Relaxed point defects in Ga2BeSiN4 (I-4)

Each is one defect in a periodic cell, named by the atoms that it adds and removes. Nearby atoms may have rearranged, and its site needn't be the most stable one. Unless it was free, the lattice is the bulk crystal's, which may come from another functional.

One interstitial Na atom (Be10Ga20N40NaSi10, charge +1), loosely relaxed in r2SCAN:
81
Lattice="4.2895 0 8.4698 -8.5791 4.2895 0 -4.2895 -8.5791 0" pbc="T T T"
N -9.787 -5.376 1.043
N -5.52 -5.442 0.966
N -11.609 -3.218 1.023
N -7.356 -3.197 1.036
N -3.039 -3.118 0.975
N -9.782 -1.072 1.044
N -1.204 -1.053 1.037
N -5.531 -1.05 1.026
N -3.072 1.071 1.031
N -7.353 1.108 1.052
Na -4.282 -4.281 1.954
Ga -4.275 -6.604 2.122
Be -10.692 -4.298 2.112
Be -6.568 -4.301 2.1
Be -1.993 -4.277 2.129
Ga -8.567 -2.138 2.122
Ga -4.284 -1.956 2.122
Be -6.444 0.026 2.115
Be -2.134 0.009 2.106
Ga -4.287 2.131 2.099
Ga -8.566 2.176 2.107
N -7.523 -5.218 3.174
N -9.621 -3.365 3.181
N -1.034 -3.343 3.192
N -7.518 -0.906 3.185
N -3.198 -0.873 3.204
N 1.069 -0.907 3.183
N -5.339 0.924 3.181
N -1.072 0.898 3.206
N -3.208 -5.262 3.278
N -5.348 -3.292 3.276
Ga -6.426 -6.423 4.238
Si -8.57 -4.29 4.228
Ga -2.136 -2.131 4.24
Si -8.562 0.014 4.241
Si -4.274 0.033 4.245
Si 0.01 -0.006 4.246
Ga -6.422 2.154 4.222
Ga -2.113 -6.463 4.274
Si -4.286 -4.277 4.346
Ga -6.446 -2.101 4.277
N -3.368 -7.526 5.29
N -5.226 -5.347 5.318
N -0.901 -5.336 5.294
N -7.655 -3.234 5.278
N -3.349 -3.203 5.314
N 0.936 -3.217 5.286
N -0.92 -1.051 5.284
N -5.184 -1.032 5.288
N -3.352 1.082 5.285
N -5.199 3.232 5.269
Ga -2.156 -4.297 6.338
Be -8.565 -2.165 6.325
Be 0.01 -2.111 6.323
Ga -6.381 0.037 6.33
Ga -2.143 0.011 6.347
Ga 2.157 -0.005 6.324
Be -4.266 2.16 6.342
Be -4.295 -6.444 6.354
Ga -6.441 -4.275 6.364
Be -4.276 -2.119 6.364
N -1.076 -7.366 7.384
N -3.208 -5.519 7.399
N -5.358 -3.057 7.412
N -1.111 -3.026 7.366
N -7.436 -1.241 7.36
N -3.202 -1.203 7.422
N 1.094 -1.201 7.39
N -1.091 1.231 7.411
N -5.348 1.253 7.406
N -3.193 3.074 7.415
Ga 0.02 -4.277 8.184
Si -2.16 -6.474 8.421
Ga -8.564 -4.286 8.437
Si 2.179 -2.09 8.428
Ga -0.001 0.012 8.43
Ga -4.289 -4.295 8.452
Si -6.404 -2.138 8.46
Si -2.149 -2.128 8.459
Ga -4.273 0.03 8.462
Si -2.138 2.154 8.464

One interstitial Na atom (Be10Ga20N40NaSi10, charge -1), loosely relaxed in r2SCAN:
81
Lattice="4.2895 0 8.4698 -8.5791 4.2895 0 -4.2895 -8.5791 0" pbc="T T T"
Si -6.438 -6.423 0.007
Ga -8.575 -4.268 0.006
Si -10.764 -2.209 0.027
Ga -4.295 0.034 0.016
N -9.806 -5.357 1.032
N -11.72 -3.288 1.048
N -5.533 -1.08 1.027
N -5.508 -5.387 1.067
N -7.339 -3.224 1.09
N -3.097 -3.212 1.059
N -1.245 -1.122 1.061
Na -9.412 0.633 1.082
N -3.059 1.099 1.074
N -10 -1.28 1.199
N -7.311 1.18 1.163
Ga -4.308 -6.488 2.108
Be -10.704 -4.277 2.114
Be -6.445 -4.286 2.129
Ga -8.594 -2.143 2.092
Ga -4.319 -2.142 2.117
Be -6.459 0.027 2.126
Be -2.161 -0.008 2.131
Ga -4.312 2.165 2.112
Be -2.34 -4.458 2.215
Ga 0.091 -1.983 2.248
N -3.325 -5.271 3.242
N -7.532 -5.188 3.173
N -9.635 -3.37 3.198
N -5.366 -3.361 3.194
N -1.071 -3.33 3.231
N -7.543 -0.909 3.176
N -3.248 -0.933 3.173
N -5.357 0.929 3.182
N -1.063 0.905 3.2
N 1.118 -0.837 3.275
Ga -6.434 -6.404 4.189
Ga -2.133 -6.439 4.235
Si -8.581 -4.277 4.23
Si -0.004 -4.277 4.24
Ga -6.453 -2.124 4.231
Si -4.291 0.009 4.21
Si -4.331 -4.29 4.254
Ga -2.17 -2.119 4.265
Si 0.006 0.046 4.28
Ga -6.41 2.137 4.269
N -3.364 1.104 5.157
N -3.36 -7.478 5.308
N -5.24 -5.336 5.296
N -0.927 -5.34 5.281
N -3.379 -3.255 5.264
N -7.668 -3.217 5.277
N 0.921 -3.227 5.291
N -5.211 -1.051 5.28
N -0.919 -1.028 5.301
N -5.207 3.253 5.295
Ga 2.137 0.021 6.349
Ga -2.076 0.152 6.334
Be -4.268 2.164 6.324
Be -4.228 -6.373 6.369
Be -0.007 -6.439 6.353
Ga -6.461 -4.278 6.354
Ga -2.131 -4.258 6.353
Be -4.305 -2.211 6.352
Be -0.007 -2.142 6.361
Ga -6.451 -0.03 6.372
N -1.106 -7.354 7.423
N -3.164 -5.461 7.431
N -5.411 -3.092 7.424
N -1.03 -3.096 7.43
N -3.197 -1.498 7.361
N -7.506 -1.265 7.424
N 1.053 -1.182 7.412
N -5.456 1.249 7.384
N -0.92 1.321 7.424
N -3.217 3.098 7.399
Ga -3.733 0.279 7.829
Si 2.07 -2.114 8.431
Si -2.151 2.125 8.424
Ga 0.01 -4.329 8.469
Si -2.14 -2.205 8.465
Ga 4.25 -0.036 8.451

One interstitial Na atom (Be10Ga20N40NaSi10, atomic moments summing to 0.7 μB), loosely relaxed in r2SCAN:
81
Lattice="4.2895 0 8.4698 -8.5791 4.2895 0 -4.2895 -8.5791 0" pbc="T T T"
Si -6.441 -6.43 0.005
Ga -8.57 -4.269 -0.001
Si -10.753 -2.196 0.023
Ga -4.301 0.029 0.019
N -9.791 -5.353 1.043
N -11.706 -3.275 1.047
N -5.527 -1.079 1.037
N -5.517 -5.386 1.061
N -7.343 -3.204 1.058
N -3.108 -3.208 1.052
N -1.243 -1.118 1.062
Na -9.461 0.687 1.117
N -3.066 1.091 1.067
N -7.323 1.165 1.101
N -9.962 -1.251 1.167
Ga -4.316 -6.484 2.106
Be -10.694 -4.264 2.119
Be -6.442 -4.286 2.122
Ga -8.59 -2.135 2.092
Ga -4.319 -2.144 2.125
Be -6.45 0.017 2.122
Be -2.164 -0.008 2.133
Ga -4.297 2.161 2.12
Be -2.344 -4.468 2.213
Ga 0.093 -1.971 2.246
N -3.322 -5.272 3.243
N -7.526 -5.199 3.182
N -9.626 -3.364 3.197
N -5.366 -3.364 3.195
N -1.059 -3.331 3.234
N -7.536 -0.906 3.176
N -3.248 -0.93 3.183
N -5.352 0.932 3.187
N -1.066 0.902 3.202
N 1.134 -0.84 3.262
Ga -6.436 -6.416 4.215
Ga -2.133 -6.442 4.24
Si -8.575 -4.276 4.233
Si 0 -4.28 4.245
Ga -6.453 -2.128 4.231
Si -4.297 0 4.223
Si -4.333 -4.295 4.258
Ga -2.169 -2.136 4.253
Si 0.014 0.038 4.267
Ga -6.405 2.139 4.276
N -3.362 1.071 5.228
N -3.368 -7.488 5.307
N -5.241 -5.344 5.303
N -0.924 -5.345 5.282
N -3.38 -3.253 5.274
N -7.664 -3.218 5.282
N 0.928 -3.23 5.294
N -5.214 -1.055 5.286
N -0.9 -1.055 5.275
N -5.202 3.252 5.297
Ga -2.139 -4.283 6.348
Be -4.295 -2.188 6.339
Be -0.003 -2.155 6.348
Ga 2.139 0.021 6.346
Ga -2.066 0.055 6.307
Be -4.276 2.186 6.321
Be -4.262 -6.397 6.365
Be -0.006 -6.44 6.354
Ga -6.45 -4.27 6.354
Ga -6.455 -0.033 6.369
N -3.136 -1.378 7.324
N -1.105 -7.357 7.423
N -3.187 -5.489 7.429
N -5.387 -3.074 7.421
N -1.051 -3.094 7.419
N -7.506 -1.26 7.424
N 1.047 -1.183 7.405
N -5.444 1.256 7.386
N -1.013 1.267 7.421
N -3.208 3.094 7.408
Ga -3.815 0.276 7.889
Si 2.061 -2.1 8.433
Si -2.13 2.171 8.447
Ga -0.003 -4.328 8.465
Si -2.121 -2.182 8.463
Ga 4.253 -0.025 8.456
